Relaxed structures from a DFT study of an adatom of S on free-standing monolayer GaS

They can include metastable forms and reference structures, such as a clean host or a free molecule. Learned potentials proposed many of the starting structures, and made any amorphous part.

A slab (Ga72S73), relaxed in rev-vdW-DF2:
145
Lattice="21.6599 0 0 -10.83 18.7581 0 0 0 21" pbc="T T F"
S 0.001 2.096 7.234
S 7.22 2.084 7.247
S 10.83 2.084 7.248
S 18.05 2.096 7.235
S 1.805 5.213 7.248
S 5.415 5.211 7.247
S 9.025 5.211 7.247
S 12.635 5.211 7.247
S 16.244 5.213 7.249
S 3.609 8.338 7.249
S 7.219 8.337 7.247
S 10.83 8.337 7.247
S 14.441 8.337 7.249
S -5.415 11.464 7.25
S 5.413 11.462 7.248
S 12.636 11.462 7.248
S 7.209 14.584 7.233
S 10.839 14.583 7.234
S -9.015 17.71 7.233
S -5.413 17.715 7.248
S -1.805 17.715 7.249
S 1.803 17.716 7.249
S 5.405 17.711 7.236
S 3.609 2.084 7.252
S 14.44 2.084 7.253
S -1.805 5.208 7.257
S -3.61 8.337 7.25
S -0.001 8.337 7.25
S -1.805 11.463 7.251
S 1.804 11.464 7.25
S 9.025 11.464 7.251
S -7.222 14.591 7.256
S -3.61 14.589 7.25
S 0 14.589 7.251
S 3.612 14.591 7.257
S 9.025 17.716 7.256
Ga 0.017 0.009 8.311
Ga 7.221 0.001 8.341
Ga 10.829 0.001 8.341
Ga 14.437 -0.002 8.342
Ga 18.034 0.01 8.312
Ga 1.805 3.13 8.341
Ga 5.417 3.127 8.34
Ga 9.025 3.127 8.339
Ga 12.633 3.127 8.34
Ga 16.245 3.13 8.342
Ga 19.855 3.122 8.345
Ga -3.612 6.254 8.344
Ga 0.002 6.254 8.343
Ga 3.611 6.254 8.34
Ga 7.22 6.253 8.339
Ga 10.83 6.253 8.339
Ga 14.439 6.253 8.341
Ga -5.415 9.379 8.342
Ga -1.805 9.379 8.343
Ga 1.804 9.379 8.342
Ga 5.415 9.378 8.34
Ga 9.025 9.377 8.339
Ga 12.635 9.378 8.34
Ga -7.22 12.503 8.343
Ga -3.61 12.505 8.342
Ga 0 12.505 8.343
Ga 3.61 12.503 8.343
Ga 7.217 12.504 8.34
Ga 10.833 12.504 8.34
Ga -5.413 15.633 8.343
Ga -1.805 15.631 8.342
Ga 1.803 15.633 8.343
Ga 5.419 15.634 8.344
Ga 9.024 15.612 8.311
Ga 12.631 15.634 8.343
Ga -7.217 18.756 8.34
Ga 0.08 0.046 10.771
Ga 7.221 0.001 10.8
Ga 10.829 0.001 10.801
Ga 17.97 0.045 10.773
Ga 1.804 3.129 10.803
Ga 5.416 3.127 10.799
Ga 9.025 3.127 10.799
Ga 12.633 3.127 10.8
Ga 16.247 3.129 10.804
Ga 19.855 3.114 10.809
Ga -3.611 6.252 10.803
Ga 0 6.252 10.802
Ga 3.611 6.253 10.8
Ga 7.22 6.253 10.799
Ga 10.83 6.253 10.799
Ga 14.439 6.253 10.801
Ga -5.415 9.379 10.802
Ga -1.805 9.379 10.803
Ga 1.805 9.379 10.802
Ga 5.415 9.378 10.8
Ga 9.025 9.378 10.798
Ga 12.635 9.378 10.8
Ga -7.221 12.505 10.802
Ga -3.61 12.506 10.802
Ga 0 12.506 10.802
Ga 3.611 12.505 10.803
Ga 7.217 12.506 10.802
Ga 10.833 12.506 10.802
Ga 9.025 15.539 10.771
Ga -5.416 15.633 10.802
Ga -1.805 15.632 10.802
Ga 1.805 15.633 10.803
Ga 5.425 15.639 10.808
Ga 12.623 15.638 10.807
Ga -7.219 18.755 10.802
Ga 3.608 18.756 10.803
S 9.026 17.715 11.78
S 0.006 2.088 11.912
S 3.611 2.085 11.888
S 7.22 2.085 11.891
S 10.829 2.085 11.892
S 14.439 2.085 11.889
S 18.044 2.088 11.912
S -1.805 5.205 11.889
S 1.806 5.212 11.893
S 5.415 5.211 11.891
S 9.025 5.211 11.89
S 12.634 5.211 11.891
S 16.243 5.212 11.894
S -3.61 8.337 11.894
S 0 8.337 11.894
S 3.61 8.337 11.892
S 7.22 8.336 11.891
S 10.829 8.337 11.891
S 14.439 8.337 11.892
S -5.416 11.464 11.894
S -1.805 11.464 11.893
S 1.805 11.464 11.894
S 5.414 11.461 11.893
S 9.025 11.462 11.887
S 12.635 11.461 11.893
S -7.225 14.593 11.888
S -3.611 14.59 11.893
S 0 14.59 11.894
S 3.615 14.592 11.889
S 7.22 14.583 11.911
S 10.83 14.582 11.911
S -9.018 17.719 11.911
S -5.413 17.717 11.893
S -1.805 17.716 11.892
S 1.803 17.716 11.894
S 5.408 17.719 11.913
S 9.028 17.712 13.767

A slab (Ga72S73, charge -1, net moment 1 μB), relaxed in rev-vdW-DF2:
145
Lattice="21.6599 0 0 -10.83 18.7581 0 0 0 21" pbc="T T F"
S 0.004 2.06 6.788
S 3.604 2.081 6.819
S 7.22 2.088 6.799
S 10.833 2.086 6.801
S 14.448 2.087 6.805
S 18.065 2.087 6.822
S -1.807 5.205 6.83
S 1.81 5.213 6.816
S 5.418 5.209 6.799
S 9.029 5.213 6.8
S 12.639 5.213 6.803
S 16.249 5.209 6.807
S -3.609 8.338 6.804
S -0.001 8.338 6.801
S 3.61 8.339 6.796
S 7.223 8.339 6.802
S 10.834 8.34 6.803
S 14.443 8.339 6.809
S -5.414 11.464 6.804
S -1.806 11.463 6.805
S 1.803 11.462 6.802
S 5.412 11.46 6.795
S 9.032 11.469 6.805
S 12.635 11.468 6.807
S -7.225 14.591 6.83
S -3.609 14.589 6.801
S -0.002 14.589 6.802
S 3.605 14.587 6.798
S 7.213 14.58 6.803
S 10.839 14.602 6.823
S -9.044 17.731 6.788
S -5.41 17.719 6.816
S -1.803 17.715 6.796
S 1.801 17.715 6.795
S 5.403 17.715 6.802
S 9.049 17.73 6.817
Ga 7.219 0.001 7.891
Ga 14.44 -0.002 7.891
Ga -1.732 3.084 7.888
Ga 1.746 3.092 7.871
Ga 5.401 3.118 7.892
Ga 9.023 3.126 7.89
Ga 12.643 3.125 7.892
Ga 16.266 3.119 7.9
Ga 0.003 6.249 7.898
Ga -3.605 6.25 7.901
Ga 3.61 6.251 7.891
Ga 7.218 6.251 7.89
Ga 10.833 6.255 7.892
Ga 14.448 6.251 7.896
Ga -5.409 9.383 7.897
Ga -1.803 9.376 7.896
Ga 1.805 9.375 7.892
Ga 5.412 9.38 7.889
Ga 9.028 9.386 7.892
Ga 12.637 9.387 7.896
Ga -7.22 12.511 7.901
Ga -3.612 12.509 7.896
Ga -0.001 12.505 7.893
Ga 3.611 12.505 7.889
Ga 7.218 12.506 7.891
Ga 10.834 12.528 7.9
Ga -5.417 15.637 7.898
Ga -1.809 15.633 7.892
Ga 1.805 15.633 7.889
Ga 5.416 15.632 7.888
Ga -9.026 15.717 7.888
Ga 9.019 15.685 7.858
Ga -7.279 18.725 7.871
Ga 7.263 18.726 7.858
Ga -0.001 18.755 7.889
Ga 0.015 0.009 8.425
Ga 3.584 0.016 10.339
Ga 7.225 0.001 10.346
Ga 18.04 0.022 10.325
Ga 1.805 3.096 10.339
Ga 9.026 3.127 10.349
Ga 3.614 6.257 10.346
Ga 7.221 6.253 10.349
Ga 5.412 9.38 10.348
Ga 3.611 12.506 10.35
Ga 7.214 12.501 10.347
Ga 1.806 15.632 10.35
Ga 5.419 15.634 10.348
Ga 9.039 15.612 10.325
Ga -0.001 18.755 10.348
Ga 3.603 18.755 10.347
Ga 5.418 3.128 10.35
Ga 12.641 3.126 10.351
Ga 16.255 3.126 10.359
Ga 19.878 3.08 10.361
Ga 0.004 6.246 10.356
Ga -3.605 6.252 10.356
Ga 10.833 6.255 10.351
Ga 14.447 6.252 10.356
Ga -5.408 9.383 10.357
Ga -1.802 9.376 10.356
Ga 1.804 9.375 10.352
Ga 9.027 9.385 10.351
Ga 12.637 9.386 10.356
Ga -7.218 12.51 10.356
Ga -3.611 12.51 10.356
Ga 0 12.505 10.352
Ga 10.834 12.515 10.359
Ga -5.419 15.639 10.356
Ga -1.809 15.633 10.352
Ga 12.606 15.674 10.361
S 3.623 2.092 11.449
S 7.228 2.087 11.443
S 10.833 2.084 11.438
S 14.44 2.083 11.443
S -1.809 5.209 11.433
S 1.823 5.215 11.427
S 5.421 5.216 11.443
S 9.029 5.213 11.44
S 12.636 5.212 11.443
S -3.608 8.34 11.45
S 0.002 8.338 11.448
S 3.613 8.341 11.443
S 7.221 8.339 11.438
S 10.831 8.338 11.443
S 14.443 8.339 11.444
S -5.411 11.464 11.45
S -1.803 11.464 11.444
S 1.805 11.463 11.44
S 5.41 11.458 11.443
S 9.024 11.464 11.443
S -7.224 14.587 11.433
S -3.608 14.591 11.448
S 0 14.59 11.44
S 3.607 14.588 11.439
S 7.214 14.572 11.431
S -5.402 17.729 11.427
S -1.8 17.717 11.443
S 1.798 17.715 11.443
S 5.397 17.72 11.431
S 18.048 2.08 11.461
S 16.246 5.213 11.452
S 12.637 11.463 11.452
S 10.826 14.59 11.461
S 8.875 17.63 11.501
S 0.03 2.285 11.647
S -8.836 17.642 11.647
Ga 0.003 0.002 12.122
S 10.219 18.406 14.212

A slab (Ga72S73, charge -2), relaxed in r2SCAN+rVV10:
145
Lattice="21.4627 0 0 -10.7314 18.5873 0 0 0 21" pbc="T T F"
S 7.169 2.055 7.4
S 10.743 2.061 7.404
S 14.319 2.056 7.416
S 5.359 5.171 7.397
S 8.953 5.163 7.401
S 12.544 5.161 7.417
S 16.132 5.158 7.448
S 3.568 8.267 7.415
S 7.161 8.267 7.395
S 10.747 8.263 7.411
S 14.322 8.259 7.436
S -1.806 11.364 7.442
S 1.773 11.362 7.425
S 5.357 11.363 7.397
S 8.953 11.368 7.421
S 12.526 11.367 7.445
S -0.02 14.457 7.43
S 3.567 14.457 7.425
S 7.148 14.462 7.415
S 1.778 17.55 7.418
S 5.364 17.546 7.432
S -1.809 17.553 7.433
S 17.905 2.045 7.462
S 3.572 2.061 7.486
S -1.756 5.145 7.485
S 1.767 5.15 7.487
S -3.573 8.25 7.468
S -0.009 8.259 7.463
S -5.377 11.368 7.455
S -7.185 14.49 7.491
S -3.605 14.467 7.454
S 10.745 14.474 7.463
S -5.405 17.563 7.481
S 8.985 17.592 7.619
S 0.035 2.088 7.67
S -9.021 17.619 7.652
Ga 7.131 0.012 8.515
Ga 10.721 0.002 8.489
Ga 5.37 3.097 8.484
Ga 8.946 3.09 8.475
Ga 12.538 3.086 8.485
Ga 16.128 3.075 8.515
Ga 3.554 6.183 8.498
Ga 7.144 6.189 8.468
Ga 10.745 6.188 8.478
Ga 14.343 6.181 8.505
Ga -5.356 9.29 8.524
Ga -1.788 9.294 8.53
Ga 1.783 9.289 8.508
Ga 5.36 9.29 8.471
Ga 8.947 9.291 8.478
Ga 12.532 9.291 8.502
Ga -7.161 12.412 8.534
Ga -3.587 12.401 8.524
Ga -0.013 12.391 8.506
Ga 3.569 12.387 8.487
Ga 7.145 12.392 8.477
Ga 10.734 12.406 8.517
Ga -1.807 15.494 8.512
Ga 1.776 15.49 8.495
Ga 5.362 15.492 8.504
Ga 8.935 15.473 8.535
Ga 3.577 18.583 8.497
Ga 3.567 0.048 8.619
Ga 17.856 0.015 8.574
Ga -3.524 6.161 8.551
Ga 0.007 6.181 8.577
Ga -5.385 15.511 8.554
Ga 12.495 15.523 8.608
Ga 19.647 3.102 8.746
Ga -0.033 0.119 8.837
Ga 1.856 3.134 8.836
Ga 10.718 0.003 10.926
Ga 5.374 3.1 10.91
Ga 8.955 3.091 10.91
Ga 12.542 3.083 10.921
Ga 16.161 3.051 10.948
Ga 3.575 6.198 10.93
Ga 7.151 6.19 10.904
Ga 10.747 6.185 10.914
Ga 14.349 6.172 10.941
Ga 1.792 9.3 10.946
Ga 5.362 9.289 10.905
Ga 8.947 9.282 10.913
Ga 12.533 9.282 10.938
Ga -0.013 12.394 10.944
Ga 3.567 12.384 10.924
Ga 7.124 12.354 10.913
Ga -1.806 15.497 10.949
Ga 1.77 15.489 10.932
Ga 5.345 15.478 10.944
Ga 3.558 18.581 10.938
Ga 7.135 0.018 10.957
Ga 17.82 0.01 11.005
Ga -3.506 6.132 10.992
Ga 0.012 6.229 11.028
Ga -5.352 9.285 10.96
Ga -1.796 9.306 10.965
Ga -7.158 12.405 10.971
Ga -3.587 12.404 10.96
Ga 10.732 12.39 10.954
Ga 8.879 15.376 10.95
Ga -5.384 15.514 10.99
Ga 12.49 15.525 11.041
Ga 3.561 0.077 11.056
Ga -1.265 3.022 11.187
Ga 10.586 18.579 11.342
Ga 1.41 3.138 11.363
S 17.886 2.049 12.029
S 3.679 2.124 12.04
S 7.194 2.085 12.003
S 10.743 2.068 11.992
S 14.303 2.054 12.003
S 16.113 5.136 12.022
S 5.39 5.179 11.988
S 8.955 5.165 11.975
S 12.531 5.155 11.992
S 14.313 8.246 12.016
S -3.576 8.259 12.03
S -0.002 8.335 12.048
S 3.602 8.293 11.998
S 7.161 8.261 11.977
S 10.735 8.25 11.993
S 5.349 11.338 11.995
S 8.929 11.339 11.991
S 12.517 11.341 12.024
S -5.37 11.359 12.032
S -1.8 11.382 12.031
S 1.784 11.375 12.01
S 3.548 14.442 12.001
S 7.085 14.368 12.027
S -3.582 14.464 12.037
S -0.014 14.461 12.013
S 1.759 17.549 12.003
S 5.29 17.516 12.041
S -1.793 17.562 12.011
S -1.744 5.193 12.129
S 1.836 5.342 12.124
S 10.7 14.421 12.067
S -7.16 14.452 12.067
S 8.744 17.341 12.075
S -5.351 17.561 12.066
S -8.926 17.551 12.162
S -0.695 1.403 13.133
S 1.081 2.234 13.605

A slab (Ga72S73, charge -2), relaxed in rev-vdW-DF2:
145
Lattice="21.6599 0 0 -10.83 18.7581 0 0 0 21" pbc="T T F"
S 7.239 2.075 7.349
S 5.409 5.22 7.346
S 7.229 8.344 7.346
S 5.409 11.47 7.348
S 3.613 2.078 7.424
S 10.843 2.081 7.355
S 14.449 2.076 7.364
S 18.062 2.061 7.399
S -1.767 5.201 7.427
S 1.784 5.205 7.428
S 9.037 5.212 7.352
S 12.661 5.209 7.368
S 16.283 5.207 7.396
S -3.604 8.33 7.419
S -0.007 8.34 7.413
S 3.603 8.347 7.365
S 10.847 8.341 7.363
S 14.456 8.337 7.387
S -5.424 11.475 7.406
S -1.82 11.472 7.393
S 1.791 11.47 7.375
S 9.038 11.474 7.372
S 12.643 11.473 7.397
S -7.248 14.624 7.441
S -3.635 14.6 7.405
S -0.018 14.592 7.38
S 3.6 14.591 7.374
S 7.216 14.597 7.366
S 10.845 14.609 7.414
S -5.449 17.723 7.428
S -1.822 17.715 7.383
S 1.795 17.712 7.368
S 5.413 17.706 7.379
S 0.038 2.111 7.62
S -9.1 17.782 7.595
S 9.069 17.756 7.561
Ga 5.418 3.123 8.446
Ga 9.03 3.12 8.442
Ga 7.21 6.247 8.435
Ga 10.845 6.246 8.446
Ga 5.412 9.378 8.439
Ga 9.03 9.378 8.446
Ga 7.213 12.509 8.446
Ga 7.2 0.013 8.48
Ga 10.822 0.003 8.456
Ga 18.021 0.018 8.532
Ga 12.654 3.115 8.453
Ga 16.278 3.102 8.476
Ga -3.551 6.219 8.514
Ga 0.012 6.24 8.54
Ga 3.584 6.241 8.46
Ga 14.477 6.238 8.471
Ga -5.403 9.378 8.493
Ga -1.801 9.382 8.497
Ga 1.801 9.378 8.475
Ga 12.649 9.378 8.471
Ga -7.225 12.528 8.503
Ga -3.617 12.516 8.492
Ga -0.01 12.507 8.474
Ga 3.604 12.503 8.455
Ga 10.834 12.523 8.485
Ga -1.821 15.638 8.48
Ga 1.794 15.633 8.463
Ga 5.412 15.635 8.47
Ga 9.019 15.622 8.5
Ga -5.431 15.654 8.521
Ga 3.611 18.755 8.462
Ga 3.604 0.052 8.576
Ga -9.047 15.671 8.573
Ga 19.826 3.132 8.712
Ga -0.031 0.125 8.797
Ga 1.88 3.166 8.818
Ga 7.203 0.02 10.945
Ga 10.818 0.005 10.916
Ga 5.416 3.129 10.896
Ga 9.036 3.121 10.9
Ga 12.658 3.113 10.911
Ga 16.314 3.081 10.932
Ga 7.217 6.247 10.893
Ga 10.847 6.243 10.905
Ga 14.484 6.229 10.93
Ga 3.606 6.258 10.916
Ga 1.811 9.388 10.935
Ga 5.413 9.378 10.895
Ga 9.031 9.37 10.904
Ga 12.65 9.369 10.93
Ga -0.011 12.51 10.934
Ga 3.602 12.501 10.914
Ga 7.192 12.472 10.904
Ga 10.832 12.507 10.945
Ga 8.964 15.526 10.938
Ga -1.82 15.641 10.939
Ga 1.788 15.633 10.921
Ga 5.396 15.622 10.933
Ga 3.592 18.753 10.925
Ga 17.989 0.009 10.987
Ga 3.595 0.078 11.037
Ga -3.532 6.189 10.979
Ga 0.016 6.285 11.015
Ga -5.398 9.371 10.951
Ga -1.81 9.393 10.954
Ga -7.222 12.521 10.962
Ga -3.618 12.52 10.951
Ga -5.431 15.658 10.979
Ga 12.606 15.671 11.029
Ga -1.302 3.025 11.195
Ga 21.521 0 11.328
Ga 1.428 3.155 11.388
S 7.257 2.106 12.008
S 10.842 2.089 11.999
S 14.438 2.075 12.007
S 18.054 2.067 12.037
S 5.438 5.226 11.992
S 9.037 5.214 11.983
S 12.649 5.203 11.999
S 16.265 5.183 12.026
S -3.605 8.335 12.037
S 7.228 8.337 11.985
S 10.835 8.327 12.001
S 14.447 8.323 12.024
S 3.637 8.371 12.004
S 5.401 11.446 12.003
S 9.013 11.446 11.999
S 12.634 11.447 12.032
S -5.417 11.465 12.041
S -1.814 11.488 12.039
S 1.802 11.482 12.018
S 7.155 14.505 12.033
S -3.613 14.599 12.045
S -0.012 14.596 12.021
S 3.583 14.577 12.009
S -1.808 17.726 12.018
S 1.778 17.713 12.01
S 5.343 17.681 12.044
S 3.707 2.142 12.051
S -1.755 5.241 12.138
S 1.856 5.397 12.137
S 0.001 8.411 12.053
S -7.224 14.588 12.075
S 10.799 14.558 12.073
S 8.829 17.509 12.084
S -5.4 17.726 12.07
S -9.002 17.716 12.169
S -0.691 1.405 13.166
S 1.084 2.269 13.654
